Computed properties of Sc2AuIn3 (P3m1)

Sc2AuIn3 was modelled from Sc2AuGa3 (P3m1; itself a constructed crystal) by replacing Ga by In.

How was it computed?
The geometry is from PBEsol (VASP, 500 eV cutoff) under symmetry constraints. Values from the machine-learned potential PET-MAD-S 1.6 and r2SCAN (GPAW) follow a separate relaxation.

Computing times, on virtual CPUs of a shared Intel Xeon server
Method | k-points | One run
PBEsol (VASP) | 10×10×6 | not given
r2SCAN (GPAW) | 10×10×6 | 3.9 min on 8 CPUs
OFR2 (VASP) | 10×10×6 | not given
PET-MAD-S 1.6 | n/a | under 1 s on 1 CPU
One run is the wall time to compute the 6-atom cell from scratch, at fixed geometry with those k-points, plus any analysis of its bands, orbitals and charges, which differs between methods.

The density of states is a broadened average over interpolated bands, and can be 20% or more from the value at the Fermi level itself.

Where are the atoms?
data_Sc2AuIn3
_symmetry_space_group_name_H-M 'P3m1'
_symmetry_Int_Tables_number 156
_cell_length_a 4.618
_cell_length_b 4.618
_cell_length_c 7.046
_cell_angle_alpha 90
_cell_angle_beta 90
_cell_angle_gamma 120
loop_
_atom_site_label
_atom_site_fract_x
_atom_site_fract_y
_atom_site_fract_z
Sc1 0 0 0.0178
Sc2 0 0 0.4791
In1 0.3333 0.6667 0.7962
In2 0.6667 0.3333 0.2656
In3 0.6667 0.3333 0.6856
Au1 0.3333 0.6667 0.1912

What is known of its stability?
At 0 K, PET-MAD-S 1.6 finds no imaginary vibration in a supercell of 48 atoms.

What does the calculation predict?
Property | PBEsol | PET-MAD-S 1.6 | r2SCAN
Formation energy (eV/atom) | −0.502 | −0.556 | −0.586
Volume per atom (Å³) | 21.69 | 22.18 | 22.34
Bulk modulus (GPa) | n/a | 70 | n/a
Density of states at E_F (states/eV per atom) | 0.29 | n/a | 0.22

It has no band gap in PBEsol, and the states at the Fermi level are mainly Sc d.